Relaxed structures from a DFT study of interstitial Cu at the Frank partial of interstitial type in Si (Fd-3m)

They can include metastable forms and reference structures, such as a clean host or a free molecule. Learned potentials proposed many of the starting structures, and made any amorphous part.

The defect in the dipole's cell (CuSi624, charge +1), relaxed in r2SCAN:
625
Lattice="20.0514 -20.3168 -0.0005 20.2121 20.3168 -0.0013 0 0 15.3992" pbc="T T T"
Si 25.36 -12.397 0.021
Si 18.651 -9.76 0.02
Si 14.119 -9.164 0.007
Si 20.9 -9.014 0.04
Si 14.134 -6.772 0.044
Si 25.565 6.78 0.039
Si 18.799 9.016 0.038
Si 25.581 9.175 0.001
Si 21.047 9.765 0.017
Si 14.338 12.392 0.022
Si 25.374 -10.054 0.058
Si 27.658 -9.527 0.102
Si 27.654 -7.144 0.117
Si 20.922 -6.663 0.079
Si 29.918 -6.565 0.128
Si 23.201 -5.977 0.099
Si 16.369 -5.901 0.068
Si 23.242 -3.601 0.137
Si 16.381 -3.521 0.118
Si 11.799 -2.813 0.121
Si 18.66 -2.742 0.127
Si 21.04 2.745 0.124
Si 27.9 2.813 0.127
Si 23.32 3.525 0.112
Si 16.453 3.6 0.139
Si 23.331 5.906 0.063
Si 16.496 5.976 0.099
Si 9.778 6.556 0.132
Si 18.775 6.665 0.078
Si 12.042 7.137 0.119
Si 12.039 9.518 0.102
Si 14.323 10.049 0.059
Si 29.936 -4.168 0.172
Si 25.528 -2.894 0.164
Si 18.71 -0.37 0.189
Si 20.986 0.373 0.188
Si 14.166 2.891 0.167
Si 9.759 4.16 0.177
Si 25.516 -0.473 0.275
Si 14.175 0.47 0.279
Si 11.915 -0.298 0.426
Si 27.775 0.295 0.42
Si 8.301 -1.341 1.473
Si 31.389 1.351 1.483
Si 6.013 -1.139 1.598
Si 33.676 1.143 1.606
Si 35.847 -1.952 1.742
Si 33.738 -1.118 1.668
Si 5.952 1.122 1.657
Si 3.842 1.952 1.742
Si 37.817 1.977 1.74
Si 22.091 18.344 1.735
Si 19.751 -19.152 1.755
Si 17.565 -15.998 1.842
Si 6.386 -4.769 1.843
Si 8.504 -3.636 1.841
Si 33.31 4.783 1.847
Si 22.132 16.002 1.836
Si 19.944 19.154 1.755
Si 24.121 -16.066 1.871
Si 19.76 -15.206 1.858
Si 26.444 -13.257 1.945
Si 13.085 -13.208 1.873
Si 19.757 -12.875 1.9
Si 15.267 -12.232 1.891
Si 21.992 -12.148 1.921
Si 15.275 -9.875 1.928
Si 10.809 -9.573 1.894
Si 17.503 -9.021 1.948
Si 10.856 -7.195 1.889
Si 33.332 -4.737 1.897
Si 35.626 -4.252 1.869
Si 31.193 3.648 1.855
Si 6.364 4.735 1.899
Si 28.838 7.213 1.891
Si 22.196 9.025 1.945
Si 28.888 9.592 1.893
Si 24.424 9.882 1.924
Si 17.707 12.149 1.919
Si 24.432 12.24 1.887
Si 19.941 12.878 1.897
Si 26.613 13.222 1.869
Si 13.252 13.253 1.944
Si 19.938 15.209 1.855
Si 28.741 -10.446 2.03
Si 22.011 -9.813 1.962
Si 24.287 -9.188 1.985
Si 31.001 -7.499 2.038
Si 24.306 -6.825 2.02
Si 17.518 -6.659 1.989
Si 26.587 -6.209 2.044
Si 12.977 -6.033 1.972
Si 19.781 -5.886 2.007
Si 12.967 -3.596 2.036
Si 19.811 -3.523 2.048
Si 15.227 -2.739 2.05
Si 24.468 2.742 2.048
Si 19.887 3.525 2.046
Si 26.726 3.604 2.035
Si 19.918 5.888 2.005
Si 26.72 6.042 1.968
Si 13.109 6.202 2.046
Si 22.18 6.663 1.986
Si 15.389 6.822 2.021
Si 8.696 7.491 2.041
Si 15.411 9.185 1.986
Si 17.686 9.813 1.96
Si 10.956 10.438 2.029
Si 26.621 -3.802 2.078
Si 28.899 -3.16 2.13
Si 22.099 -2.793 2.065
Si 22.122 -0.417 2.12
Si 17.571 0.418 2.122
Si 17.598 2.794 2.066
Si 10.793 3.152 2.136
Si 13.072 3.796 2.082
Si 15.304 -0.344 2.176
Si 24.387 0.346 2.171
Si 28.813 -0.721 2.418
Si 10.878 0.715 2.425
Si 8.827 -0.071 3.335
Si 30.859 0.071 3.334
Si 5.037 -1.928 3.546
Si 32.533 -1.591 3.585
Si 2.882 -1.162 3.65
Si 7.154 1.592 3.576
Si 34.654 1.937 3.553
Si 20.756 -18.347 3.687
Si 36.842 -1.148 3.667
Si 2.843 1.15 3.667
Si 36.807 1.165 3.651
Si 18.929 18.348 3.683
Si 20.835 -16.005 3.778
Si 23.051 -15.267 3.799
Si 16.469 -15.23 3.772
Si 23.08 -12.954 3.842
Si 16.434 -12.909 3.811
Si 18.646 -12.102 3.828
Si 11.956 -10.233 3.819
Si 9.707 -6.542 3.804
Si 5.181 -4.217 3.757
Si 9.728 -4.152 3.789
Si 32.247 -3.879 3.818
Si 7.447 3.877 3.82
Si 29.963 4.165 3.798
Si 34.513 4.227 3.761
Si 29.99 6.556 3.803
Si 32.123 7.72 3.798
Si 27.74 10.245 3.819
Si 21.052 12.106 3.826
Si 27.785 12.611 3.797
Si 23.264 12.915 3.807
Si 16.616 12.953 3.841
Si 23.227 15.236 3.766
Si 16.645 15.267 3.797
Si 18.861 16.006 3.775
Si 25.36 -12.398 3.87
Si 25.373 -10.055 3.908
Si 18.65 -9.762 3.869
Si 14.117 -9.166 3.855
Si 20.899 -9.014 3.889
Si 14.134 -6.774 3.893
Si 20.921 -6.664 3.928
Si 23.2 -5.977 3.948
Si 16.368 -5.902 3.917
Si 23.329 5.906 3.915
Si 16.496 5.975 3.948
Si 18.775 6.664 3.927
Si 25.563 6.782 3.891
Si 18.799 9.015 3.888
Si 25.581 9.175 3.853
Si 12.039 9.518 3.95
Si 21.047 9.765 3.867
Si 14.322 10.051 3.908
Si 14.337 12.395 3.87
Si 27.658 -9.527 3.951
Si 27.653 -7.146 3.965
Si 29.917 -6.566 3.976
Si 29.935 -4.17 4.018
Si 23.24 -3.602 3.986
Si 16.381 -3.522 3.967
Si 25.526 -2.894 4.011
Si 11.799 -2.814 3.97
Si 18.659 -2.743 3.977
Si 18.709 -0.371 4.04
Si 20.984 0.372 4.038
Si 21.037 2.745 3.976
Si 27.896 2.818 3.968
Si 14.167 2.89 4.016
Si 23.315 3.526 3.966
Si 16.453 3.599 3.988
Si 9.759 4.16 4.026
Si 9.778 6.556 3.981
Si 12.043 7.137 3.968
Si 25.513 -0.472 4.121
Si 14.175 0.469 4.128
Si 11.915 -0.298 4.275
Si 27.77 0.299 4.261
Si 8.302 -1.341 5.322
Si 31.386 1.353 5.311
Si 6.014 -1.139 5.449
Si 33.732 -1.117 5.515
Si 5.955 1.122 5.506
Si 33.672 1.144 5.454
Si 19.74 -19.152 5.607
Si 35.842 -1.951 5.592
Si 3.845 1.952 5.591
Si 37.803 1.976 5.591
Si 22.09 18.344 5.583
Si 19.943 19.154 5.601
Si 24.12 -16.066 5.721
Si 17.565 -15.999 5.688
Si 19.76 -15.207 5.707
Si 13.084 -13.208 5.717
Si 19.756 -12.876 5.749
Si 15.267 -12.232 5.739
Si 10.809 -9.575 5.742
Si 10.856 -7.196 5.738
Si 6.386 -4.768 5.69
Si 33.33 -4.736 5.747
Si 35.625 -4.252 5.719
Si 8.504 -3.636 5.69
Si 31.192 3.646 5.697
Si 6.364 4.734 5.748
Si 33.308 4.783 5.693
Si 28.841 7.207 5.738
Si 28.889 9.588 5.743
Si 24.431 12.242 5.736
Si 19.94 12.878 5.747
Si 26.612 13.224 5.714
Si 19.938 15.209 5.704
Si 22.131 16.002 5.685
Si 26.443 -13.257 5.794
Si 21.991 -12.15 5.77
Si 15.274 -9.875 5.776
Si 22.01 -9.815 5.811
Si 24.285 -9.19 5.834
Si 17.503 -9.021 5.797
Si 17.518 -6.66 5.838
Si 12.977 -6.033 5.821
Si 26.721 6.04 5.819
Si 22.178 6.664 5.836
Si 22.195 9.026 5.795
Si 15.411 9.185 5.834
Si 17.686 9.814 5.81
Si 24.422 9.885 5.772
Si 17.707 12.149 5.769
Si 13.251 13.254 5.794
Si 28.741 -10.448 5.879
Si 31.001 -7.504 5.884
Si 24.304 -6.827 5.869
Si 26.585 -6.213 5.893
Si 19.78 -5.887 5.856
Si 26.617 -3.806 5.925
Si 12.967 -3.597 5.885
Si 19.81 -3.524 5.897
Si 22.097 -2.795 5.914
Si 15.227 -2.739 5.899
Si 24.468 2.74 5.898
Si 17.596 2.794 5.916
Si 19.884 3.525 5.897
Si 26.729 3.6 5.882
Si 13.072 3.796 5.932
Si 19.916 5.888 5.856
Si 13.109 6.203 5.896
Si 15.389 6.822 5.87
Si 8.696 7.49 5.891
Si 10.956 10.435 5.878
Si 28.896 -3.168 5.974
Si 22.121 -0.418 5.97
Si 15.304 -0.344 6.026
Si 24.386 0.343 6.02
Si 17.57 0.418 5.972
Si 10.794 3.153 5.986
Si 28.796 -0.73 6.251
Si 10.878 0.716 6.275
Si 8.828 -0.072 7.185
Si 30.84 0.065 7.151
Si 5.037 -1.93 7.395
Si 32.524 -1.588 7.433
Si 7.155 1.592 7.426
Si 34.634 1.937 7.409
Si 20.76 -18.347 7.532
Si 2.881 -1.163 7.499
Si 36.849 -1.147 7.511
Si 2.846 1.15 7.515
Si 36.794 1.165 7.507
Si 18.934 18.349 7.53
Si 20.834 -16.005 7.627
Si 23.051 -15.268 7.648
Si 16.474 -15.229 7.619
Si 5.182 -4.219 7.606
Si 9.727 -4.149 7.637
Si 29.958 4.154 7.645
Si 34.518 4.229 7.603
Si 32.127 7.722 7.644
Si 27.783 12.619 7.643
Si 23.227 15.237 7.616
Si 16.645 15.268 7.646
Si 18.861 16.006 7.625
Si 23.079 -12.955 7.692
Si 16.435 -12.908 7.659
Si 25.359 -12.4 7.72
Si 18.647 -12.102 7.677
Si 11.958 -10.23 7.668
Si 18.65 -9.762 7.718
Si 14.119 -9.164 7.704
Si 20.898 -9.016 7.739
Si 14.134 -6.773 7.743
Si 9.707 -6.539 7.651
Si 32.243 -3.878 7.669
Si 7.447 3.877 7.67
Si 29.998 6.552 7.651
Si 25.561 6.786 7.736
Si 18.799 9.016 7.738
Si 25.579 9.179 7.7
Si 21.047 9.766 7.717
Si 27.735 10.257 7.66
Si 21.052 12.106 7.676
Si 14.338 12.392 7.717
Si 23.264 12.915 7.657
Si 16.616 12.953 7.691
Si 25.372 -10.057 7.757
Si 27.657 -9.531 7.8
Si 27.651 -7.15 7.814
Si 20.919 -6.665 7.777
Si 29.916 -6.576 7.822
Si 23.198 -5.981 7.797
Si 16.369 -5.901 7.767
Si 23.236 -3.605 7.835
Si 16.381 -3.521 7.817
Si 11.799 -2.813 7.82
Si 18.659 -2.743 7.826
Si 21.036 2.745 7.826
Si 27.895 2.805 7.817
Si 23.315 3.526 7.815
Si 16.453 3.6 7.839
Si 23.328 5.907 7.765
Si 16.496 5.976 7.798
Si 9.778 6.556 7.831
Si 18.775 6.665 7.777
Si 12.042 7.137 7.818
Si 12.039 9.519 7.8
Si 14.323 10.049 7.757
Si 29.932 -4.183 7.859
Si 25.522 -2.903 7.86
Si 18.708 -0.37 7.89
Si 20.983 0.373 7.887
Si 14.166 2.891 7.866
Si 9.759 4.16 7.876
Si 25.508 -0.481 7.971
Si 14.175 0.47 7.978
Si 11.915 -0.297 8.125
Si 27.767 0.277 8.107
Si 31.348 1.327 9.142
Si 8.301 -1.341 9.172
Si 6.014 -1.139 9.298
Si 33.65 1.156 9.32
Si 35.852 -1.949 9.435
Si 33.744 -1.108 9.351
Si 5.954 1.122 9.356
Si 3.844 1.952 9.44
Si 37.815 1.976 9.433
Si 22.09 18.344 9.433
Si 19.749 -19.152 9.452
Si 17.566 -15.999 9.538
Si 6.386 -4.769 9.541
Si 8.504 -3.636 9.54
Si 31.208 3.697 9.549
Si 33.339 4.792 9.547
Si 22.132 16.002 9.535
Si 19.943 19.154 9.452
Si 24.12 -16.066 9.57
Si 19.76 -15.208 9.557
Si 26.444 -13.257 9.644
Si 13.09 -13.198 9.564
Si 19.755 -12.877 9.599
Si 15.274 -12.228 9.589
Si 21.989 -12.152 9.62
Si 15.277 -9.871 9.626
Si 10.811 -9.567 9.588
Si 17.505 -9.019 9.647
Si 10.856 -7.189 9.586
Si 33.332 -4.743 9.591
Si 35.625 -4.249 9.567
Si 6.364 4.735 9.598
Si 28.826 7.234 9.56
Si 22.195 9.027 9.645
Si 28.883 9.611 9.583
Si 24.423 9.885 9.623
Si 17.707 12.149 9.618
Si 24.432 12.242 9.586
Si 19.94 12.878 9.597
Si 13.253 13.248 9.641
Si 26.613 13.222 9.565
Si 19.938 15.21 9.554
Si 28.741 -10.447 9.729
Si 22.007 -9.818 9.661
Si 24.282 -9.196 9.684
Si 31.001 -7.501 9.736
Si 24.298 -6.836 9.719
Si 17.519 -6.658 9.688
Si 26.577 -6.228 9.743
Si 12.979 -6.03 9.67
Si 19.781 -5.886 9.706
Si 12.967 -3.594 9.735
Si 19.811 -3.523 9.747
Si 15.228 -2.738 9.749
Si 24.469 2.742 9.748
Si 19.885 3.525 9.747
Si 26.73 3.608 9.72
Si 19.916 5.889 9.705
Si 26.717 6.047 9.665
Si 13.109 6.203 9.746
Si 22.178 6.665 9.686
Si 15.389 6.822 9.72
Si 8.696 7.491 9.741
Si 15.411 9.185 9.684
Si 17.685 9.814 9.66
Si 10.956 10.436 9.729
Si 26.601 -3.829 9.774
Si 28.878 -3.215 9.817
Si 22.098 -2.794 9.764
Si 22.12 -0.417 9.819
Si 17.57 0.418 9.822
Si 17.596 2.794 9.766
Si 10.793 3.153 9.836
Si 13.072 3.796 9.782
Si 15.304 -0.343 9.876
Si 24.386 0.344 9.867
Si 28.78 -0.797 10.086
Si 10.878 0.715 10.125
Si 8.827 -0.072 11.035
Si 30.856 -0.104 10.951
Si 5.037 -1.93 11.245
Si 34.66 1.949 11.245
Cu 30.244 2.119 11.207
Si 32.609 -1.629 11.294
Si 2.882 -1.163 11.348
Si 36.813 1.166 11.347
Si 7.154 1.592 11.275
Si 20.76 -18.347 11.382
Si 36.843 -1.148 11.365
Si 2.846 1.15 11.365
Si 18.931 18.349 11.381
Si 20.835 -16.005 11.477
Si 23.051 -15.267 11.498
Si 16.482 -15.226 11.472
Si 23.08 -12.954 11.542
Si 16.436 -12.905 11.511
Si 18.649 -12.101 11.528
Si 11.966 -10.199 11.518
Si 9.707 -6.54 11.503
Si 5.182 -4.219 11.456
Si 9.728 -4.15 11.488
Si 32.249 -3.904 11.518
Si 7.447 3.877 11.52
Si 34.527 4.235 11.467
Si 29.977 4.363 11.544
Si 29.991 6.71 11.497
Si 32.162 7.762 11.498
Si 27.738 10.251 11.517
Si 21.052 12.106 11.525
Si 27.784 12.616 11.495
Si 23.264 12.915 11.507
Si 16.616 12.953 11.54
Si 23.227 15.237 11.466
Si 16.645 15.268 11.495
Si 18.861 16.007 11.474
Si 25.36 -12.398 11.57
Si 25.373 -10.056 11.608
Si 18.65 -9.761 11.569
Si 14.128 -9.151 11.555
Si 20.899 -9.015 11.589
Si 14.138 -6.763 11.593
Si 20.919 -6.665 11.628
Si 23.199 -5.981 11.648
Si 16.372 -5.897 11.617
Si 27.889 2.805 11.649
Si 23.329 5.907 11.614
Si 16.496 5.976 11.648
Si 18.775 6.665 11.627
Si 25.562 6.784 11.589
Si 18.799 9.016 11.588
Si 25.581 9.177 11.552
Si 21.047 9.766 11.567
Si 14.323 10.05 11.607
Si 14.338 12.394 11.569
Si 27.658 -9.529 11.651
Si 27.653 -7.147 11.666
Si 29.919 -6.57 11.678
Si 29.934 -4.174 11.719
Si 23.236 -3.606 11.686
Si 16.383 -3.518 11.667
Si 25.524 -2.909 11.711
Si 11.8 -2.813 11.67
Si 18.661 -2.741 11.677
Si 18.71 -0.369 11.74
Si 20.985 0.373 11.738
Si 21.038 2.745 11.676
Si 14.166 2.891 11.716
Si 23.317 3.527 11.665
Si 16.453 3.6 11.688
Si 9.759 4.16 11.726
Si 9.778 6.556 11.681
Si 12.042 7.137 11.668
Si 12.039 9.519 11.651
Si 25.502 -0.487 11.817
Si 14.175 0.47 11.828
Si 11.915 -0.298 11.975
Si 27.774 0.248 11.954
Si 8.301 -1.341 13.023
Si 6.013 -1.14 13.148
Si 31.436 1.353 13.095
Si 33.753 -1.114 13.239
Si 5.954 1.122 13.206
Si 33.715 1.147 13.152
Si 19.748 -19.152 13.302
Si 35.859 -1.955 13.297
Si 3.844 1.952 13.29
Si 37.814 1.978 13.285
Si 22.09 18.344 13.283
Si 19.943 19.154 13.301
Si 24.12 -16.066 13.421
Si 17.569 -15.998 13.392
Si 19.763 -15.206 13.408
Si 13.091 -13.195 13.427
Si 19.757 -12.875 13.449
Si 15.274 -12.226 13.441
Si 10.812 -9.566 13.446
Si 10.856 -7.189 13.44
Si 6.386 -4.769 13.391
Si 35.627 -4.254 13.419
Si 8.504 -3.637 13.39
Si 31.203 3.684 13.424
Si 6.364 4.734 13.448
Si 33.328 4.798 13.398
Si 28.884 9.612 13.448
Si 24.432 12.242 13.436
Si 19.941 12.878 13.447
Si 26.613 13.222 13.416
Si 19.938 15.209 13.404
Si 22.132 16.002 13.385
Si 26.444 -13.257 13.494
Si 21.992 -12.148 13.47
Si 15.277 -9.869 13.478
Si 22.011 -9.813 13.511
Si 24.287 -9.189 13.535
Si 17.505 -9.018 13.498
Si 17.519 -6.657 13.539
Si 12.979 -6.03 13.522
Si 33.334 -4.745 13.451
Si 26.723 6.038 13.513
Si 22.179 6.665 13.536
Si 28.829 7.235 13.458
Si 22.195 9.026 13.495
Si 15.411 9.185 13.534
Si 17.686 9.814 13.51
Si 24.423 9.884 13.473
Si 17.707 12.149 13.468
Si 13.253 13.247 13.496
Si 28.741 -10.447 13.58
Si 31.001 -7.502 13.589
Si 24.306 -6.825 13.57
Si 26.587 -6.211 13.594
Si 19.781 -5.886 13.557
Si 26.621 -3.803 13.629
Si 12.967 -3.594 13.585
Si 19.811 -3.522 13.598
Si 22.099 -2.794 13.615
Si 15.228 -2.738 13.599
Si 24.477 2.739 13.592
Si 17.596 2.794 13.616
Si 19.885 3.525 13.597
Si 26.747 3.594 13.588
Si 13.072 3.796 13.632
Si 19.917 5.889 13.555
Si 13.109 6.203 13.596
Si 15.389 6.822 13.57
Si 8.696 7.491 13.591
Si 10.956 10.436 13.58
Si 28.901 -3.165 13.678
Si 22.125 -0.417 13.669
Si 15.304 -0.343 13.726
Si 24.393 0.343 13.721
Si 17.57 0.418 13.672
Si 10.793 3.153 13.685
Si 28.808 -0.725 13.967
Si 10.878 0.715 13.975
Si 8.827 -0.072 14.885
Si 30.845 0.064 14.91
Si 5.036 -1.931 15.095
Si 32.531 -1.591 15.142
Si 7.153 1.592 15.126
Si 34.664 1.942 15.111
Si 20.759 -18.347 15.232
Si 2.881 -1.163 15.199
Si 36.853 -1.148 15.221
Si 2.845 1.15 15.215
Si 36.817 1.166 15.202
Si 18.937 18.348 15.233
Si 20.835 -16.005 15.328
Si 23.052 -15.267 15.349
Si 16.475 -15.228 15.322
Si 5.183 -4.22 15.307
Si 9.727 -4.15 15.339
Si 34.519 4.23 15.316
Si 27.783 12.619 15.348
Si 23.227 15.236 15.316
Si 16.646 15.265 15.348
Si 18.862 16.005 15.325
Si 23.081 -12.953 15.392
Si 16.436 -12.906 15.363
Si 18.649 -12.101 15.378
Si 11.958 -10.228 15.371
Si 9.707 -6.539 15.355
Si 32.247 -3.881 15.368
Si 7.447 3.877 15.37
Si 29.957 4.17 15.365
Si 29.993 6.562 15.358
Si 32.126 7.725 15.352
Si 27.736 10.256 15.374
Si 21.052 12.106 15.375
Si 23.264 12.915 15.357
Si 16.617 12.952 15.391
